Relaxed structures: Fm-3m YN(100) on I-42d AgAlSe2(110)

8 cells of YN(100) on 2 of AgAlSe2(110), with [01-1] along [1-11]; the film is strained by −0.3% and −3.4% in the plane and +1.0% along its normal. The learned potential PET-MAD placed the film on the substrate, for up to three pairs of terminations. DFT then relaxed up to 6 Å on each side of the interface, with the rest of the substrate held and the rest of the film rigid, and the same atoms of each slab alone.

The interface (18 Ag, 18 Al, 80 N, 36 Se and 80 Y atoms), relaxed in r2SCAN+rVV10:
232
Lattice="6.8866 0 0 -3.401 13.3466 0 0 0 56" pbc="T T F"
Se 0.319 2.667 7.035
Se -1.382 9.34 7.035
Se 2.602 5.794 7.707
Se 0.901 12.468 7.707
Ag 6.604 0.434 8.145
Ag 4.903 7.108 8.145
Al 2.09 3.531 8.184
Al 0.389 10.205 8.184
Ag -0.524 3.204 9.446
Ag -2.224 9.877 9.446
Se 3.681 2.456 9.572
Se 1.981 9.13 9.572
Al 3.422 0.069 9.692
Al 1.721 6.742 9.692
Se -0.511 5.883 9.917
Se -2.211 12.556 9.917
Se 2.892 5.981 11.662
Se 1.191 12.655 11.662
Ag 2.584 3.347 11.82
Al 5.172 6.665 11.822
Ag 0.884 10.02 11.82
Al 3.472 13.338 11.822
Se 0.114 2.384 11.937
Se -1.586 9.058 11.937
Se -0.722 5.718 13.77
Se -2.422 12.391 13.77
Ag 3.443 0 13.924
Al -0.85 3.337 13.924
Ag 1.743 6.673 13.924
Al -2.551 10.01 13.924
Se 3.761 2.624 14.078
Se 2.06 9.297 14.078
Se 0.318 2.624 15.883
Se -1.383 9.297 15.883
Ag 0 0 16.037
Al 2.593 3.337 16.037
Ag -1.7 6.673 16.037
Al 0.893 10.01 16.037
Se 2.722 5.718 16.191
Se 1.021 12.391 16.191
Se 3.572 2.381 17.996
Se 1.871 9.054 17.996
Al 3.443 0 18.15
Ag -0.85 3.337 18.15
Al 1.743 6.673 18.15
Ag -2.551 10.01 18.15
Se -0.533 5.961 18.304
Se -2.233 12.634 18.304
Se 2.945 5.894 20.042
Se 1.279 12.463 20.027
Al -1.708 6.747 20.233
Al -0.002 0.017 20.267
Se -1.287 9.109 20.274
Se 0.001 2.412 20.397
Ag 2.577 3.16 20.389
Ag 1.348 9.742 20.633
Ag 3.438 0.324 21.946
Ag 1.496 7.031 21.872
Se -2.335 12.49 22.246
Al 5.747 3.405 22.268
Se -0.858 5.79 22.258
Al -2.024 10.135 22.299
Se 3.531 2.779 22.858
Se 2.748 9.256 22.877
Se -0.547 9.257 23.947
Se 0.152 2.464 24.009
Se 2.365 6.021 24.204
Se 1.302 12.756 24.164
Ag 1.945 0.356 24.531
Ag 5.021 6.89 24.483
Al 1.498 10.491 24.551
Al 1.981 3.801 24.667
N 1.795 10.363 26.425
N 1.908 3.701 26.571
Y 3.525 12.136 26.749
Y 0.037 2.086 26.82
Y 3.646 2.062 26.84
Y 3.574 5.442 26.829
Y 0.107 5.479 26.763
Y 0.04 8.747 26.809
Y 3.511 8.749 26.782
Y 0.043 12.122 26.789
N 1.791 0.402 26.851
N -1.632 7.07 26.855
N 5.25 3.796 26.977
N -1.7 10.492 26.981
N 5.295 0.491 27.07
N 1.739 7.195 27.058
N 3.491 2.1 29.245
N 0.1 5.419 29.234
N 3.531 8.779 29.238
Y -1.642 10.442 29.249
Y 1.788 0.429 29.263
Y 5.241 0.405 29.295
N 0.131 2.12 29.292
Y 1.817 3.76 29.292
Y 5.271 3.77 29.271
N 3.532 5.432 29.275
Y -1.632 7.105 29.28
Y 1.808 7.099 29.274
N 0.078 8.795 29.278
Y 1.809 10.43 29.326
N 0.126 12.092 29.255
N 3.513 12.091 29.258
N 1.791 0.43 31.742
N 5.234 0.43 31.742
Y 0.074 2.099 31.742
Y 3.518 2.099 31.742
N 1.801 3.767 31.742
N 5.245 3.767 31.742
Y 0.085 5.435 31.742
Y 3.528 5.435 31.742
N -1.631 7.104 31.742
N 1.812 7.104 31.742
Y 0.096 8.772 31.742
Y 3.539 8.772 31.742
N -1.621 10.44 31.742
N 1.822 10.44 31.742
Y 0.106 12.109 31.742
Y 3.549 12.109 31.742
Y 1.791 0.43 34.209
Y 5.234 0.43 34.209
N 0.074 2.099 34.209
N 3.518 2.099 34.209
Y 1.801 3.767 34.209
Y 5.245 3.767 34.209
N 0.085 5.435 34.209
N 3.528 5.435 34.209
Y -1.631 7.104 34.209
Y 1.812 7.104 34.209
N 0.096 8.772 34.209
N 3.539 8.772 34.209
Y -1.621 10.44 34.209
Y 1.822 10.44 34.209
N 0.106 12.109 34.209
N 3.549 12.109 34.209
N 1.791 0.43 36.676
N 5.234 0.43 36.676
Y 0.074 2.099 36.676
Y 3.518 2.099 36.676
N 1.801 3.767 36.676
N 5.245 3.767 36.676
Y 0.085 5.435 36.676
Y 3.528 5.435 36.676
N -1.631 7.104 36.676
N 1.812 7.104 36.676
Y 0.096 8.772 36.676
Y 3.539 8.772 36.676
N -1.621 10.44 36.676
N 1.822 10.44 36.676
Y 0.106 12.109 36.676
Y 3.549 12.109 36.676
Y 1.791 0.43 39.144
Y 5.234 0.43 39.144
N 0.074 2.099 39.144
N 3.518 2.099 39.144
Y 1.801 3.767 39.144
Y 5.245 3.767 39.144
N 0.085 5.435 39.144
N 3.528 5.435 39.144
Y -1.631 7.104 39.144
Y 1.812 7.104 39.144
N 0.096 8.772 39.144
N 3.539 8.772 39.144
Y -1.621 10.44 39.144
Y 1.822 10.44 39.144
N 0.106 12.109 39.144
N 3.549 12.109 39.144
N 1.791 0.43 41.611
N 5.234 0.43 41.611
Y 0.074 2.099 41.611
Y 3.518 2.099 41.611
N 1.801 3.767 41.611
N 5.245 3.767 41.611
Y 0.085 5.435 41.611
Y 3.528 5.435 41.611
N -1.631 7.104 41.611
N 1.812 7.104 41.611
Y 0.096 8.772 41.611
Y 3.539 8.772 41.611
N -1.621 10.44 41.611
N 1.822 10.44 41.611
Y 0.106 12.109 41.611
Y 3.549 12.109 41.611
Y 1.791 0.43 44.079
Y 5.234 0.43 44.079
N 0.074 2.099 44.079
N 3.518 2.099 44.079
Y 1.801 3.767 44.079
Y 5.245 3.767 44.079
N 0.085 5.435 44.079
N 3.528 5.435 44.079
Y -1.631 7.104 44.079
Y 1.812 7.104 44.079
N 0.096 8.772 44.079
N 3.539 8.772 44.079
Y -1.621 10.44 44.079
Y 1.822 10.44 44.079
N 0.106 12.109 44.079
N 3.549 12.109 44.079
N 1.787 0.43 46.566
N 5.23 0.43 46.566
Y 0.077 2.099 46.551
Y 3.52 2.099 46.551
N 1.798 3.767 46.566
N 5.241 3.767 46.566
Y 0.087 5.435 46.551
Y 3.53 5.435 46.551
N -1.635 7.104 46.566
N 1.808 7.104 46.566
Y 0.098 8.772 46.551
Y 3.541 8.772 46.551
N -1.625 10.44 46.566
N 1.819 10.44 46.566
Y 0.108 12.109 46.551
Y 3.551 12.109 46.551
N 0.071 2.097 48.913
N 3.515 2.097 48.913
N 0.082 5.433 48.913
N 3.525 5.433 48.913
N 0.092 8.77 48.913
N 3.536 8.77 48.913
N 0.103 12.107 48.913
N 3.546 12.107 48.913
Y 1.79 0.429 48.962
Y 5.234 0.429 48.962
Y 1.801 3.765 48.962
Y 5.244 3.765 48.962
Y -1.632 7.102 48.962
Y 1.812 7.102 48.962
Y -1.621 10.439 48.962
Y 1.822 10.439 48.962

The strained slab of Fm-3m YN(100) alone (80 N and 80 Y atoms), relaxed in r2SCAN+rVV10:
160
Lattice="6.8866 0 0 -3.401 13.3466 0 0 0 35.84" pbc="T T F"
N 1.793 0.428 6.917
N 5.236 0.428 6.917
Y 0.081 2.096 6.867
Y 3.525 2.096 6.867
N 1.803 3.765 6.917
N 5.247 3.765 6.917
Y 0.091 5.433 6.867
Y 3.535 5.433 6.867
N -1.629 7.102 6.917
N 1.814 7.101 6.917
Y 0.101 8.77 6.867
Y 3.544 8.77 6.867
N -1.618 10.439 6.917
N 1.825 10.438 6.916
Y 0.111 12.107 6.867
Y 3.555 12.106 6.867
Y 1.797 0.429 9.279
Y 5.241 0.429 9.279
N 0.078 2.099 9.264
N 3.522 2.099 9.264
Y 1.808 3.765 9.278
Y 5.251 3.765 9.28
N 0.089 5.435 9.264
N 3.532 5.435 9.264
Y -1.625 7.102 9.278
Y 1.819 7.102 9.28
N 0.099 8.773 9.264
N 3.542 8.772 9.264
Y -1.614 10.439 9.28
Y 1.829 10.439 9.278
N 0.109 12.109 9.264
N 3.553 12.109 9.264
N 1.797 0.43 11.753
N 5.24 0.43 11.753
Y 0.08 2.098 11.753
Y 3.524 2.098 11.753
N 1.807 3.767 11.753
N 5.251 3.767 11.753
Y 0.091 5.435 11.753
Y 3.534 5.435 11.753
N -1.625 7.103 11.753
N 1.818 7.103 11.753
Y 0.102 8.772 11.753
Y 3.545 8.772 11.753
N -1.615 10.44 11.753
N 1.828 10.44 11.753
Y 0.112 12.108 11.753
Y 3.555 12.108 11.753
Y 1.797 0.43 14.221
Y 5.24 0.43 14.221
N 0.08 2.098 14.221
N 3.524 2.098 14.221
Y 1.807 3.767 14.221
Y 5.251 3.767 14.221
N 0.091 5.435 14.221
N 3.534 5.435 14.221
Y -1.625 7.103 14.221
Y 1.818 7.103 14.221
N 0.102 8.772 14.221
N 3.545 8.772 14.221
Y -1.615 10.44 14.221
Y 1.828 10.44 14.221
N 0.112 12.108 14.221
N 3.555 12.108 14.221
N 1.797 0.43 16.688
N 5.24 0.43 16.688
Y 0.08 2.098 16.688
Y 3.524 2.098 16.688
N 1.807 3.767 16.688
N 5.251 3.767 16.688
Y 0.091 5.435 16.688
Y 3.534 5.435 16.688
N -1.625 7.103 16.688
N 1.818 7.103 16.688
Y 0.102 8.772 16.688
Y 3.545 8.772 16.688
N -1.615 10.44 16.688
N 1.828 10.44 16.688
Y 0.112 12.108 16.688
Y 3.555 12.108 16.688
Y 1.797 0.43 19.155
Y 5.24 0.43 19.155
N 0.08 2.098 19.155
N 3.524 2.098 19.155
Y 1.807 3.767 19.155
Y 5.251 3.767 19.155
N 0.091 5.435 19.155
N 3.534 5.435 19.155
Y -1.625 7.103 19.155
Y 1.818 7.103 19.155
N 0.102 8.772 19.155
N 3.545 8.772 19.155
Y -1.615 10.44 19.155
Y 1.828 10.44 19.155
N 0.112 12.108 19.155
N 3.555 12.108 19.155
N 1.797 0.43 21.623
N 5.24 0.43 21.623
Y 0.08 2.098 21.623
Y 3.524 2.098 21.623
N 1.807 3.767 21.623
N 5.251 3.767 21.623
Y 0.091 5.435 21.623
Y 3.534 5.435 21.623
N -1.625 7.103 21.623
N 1.818 7.103 21.623
Y 0.102 8.772 21.623
Y 3.545 8.772 21.623
N -1.615 10.44 21.623
N 1.828 10.44 21.623
Y 0.112 12.108 21.623
Y 3.555 12.108 21.623
Y 1.797 0.43 24.09
Y 5.24 0.43 24.09
N 0.08 2.098 24.09
N 3.524 2.098 24.09
Y 1.807 3.767 24.09
Y 5.251 3.767 24.09
N 0.091 5.435 24.09
N 3.534 5.435 24.09
Y -1.625 7.103 24.09
Y 1.818 7.103 24.09
N 0.102 8.772 24.09
N 3.545 8.772 24.09
Y -1.615 10.44 24.09
Y 1.828 10.44 24.09
N 0.112 12.108 24.09
N 3.555 12.108 24.09
N 1.793 0.43 26.577
N 5.236 0.43 26.577
Y 0.083 2.099 26.562
Y 3.526 2.099 26.562
N 1.804 3.767 26.577
N 5.247 3.767 26.577
Y 0.093 5.435 26.562
Y 3.537 5.435 26.562
N -1.629 7.103 26.577
N 1.814 7.103 26.577
Y 0.104 8.772 26.562
Y 3.547 8.772 26.562
N -1.618 10.44 26.577
N 1.825 10.44 26.577
Y 0.114 12.108 26.562
Y 3.558 12.108 26.562
N 0.077 2.096 28.924
N 3.521 2.096 28.924
N 0.088 5.433 28.924
N 3.531 5.433 28.924
N 0.098 8.77 28.924
N 3.542 8.77 28.924
N 0.109 12.106 28.924
N 3.552 12.106 28.924
Y 1.796 0.428 28.973
Y 5.24 0.428 28.973
Y 1.807 3.765 28.973
Y 5.25 3.765 28.973
Y -1.626 7.102 28.973
Y 1.818 7.102 28.973
Y -1.615 10.438 28.973
Y 1.828 10.438 28.973
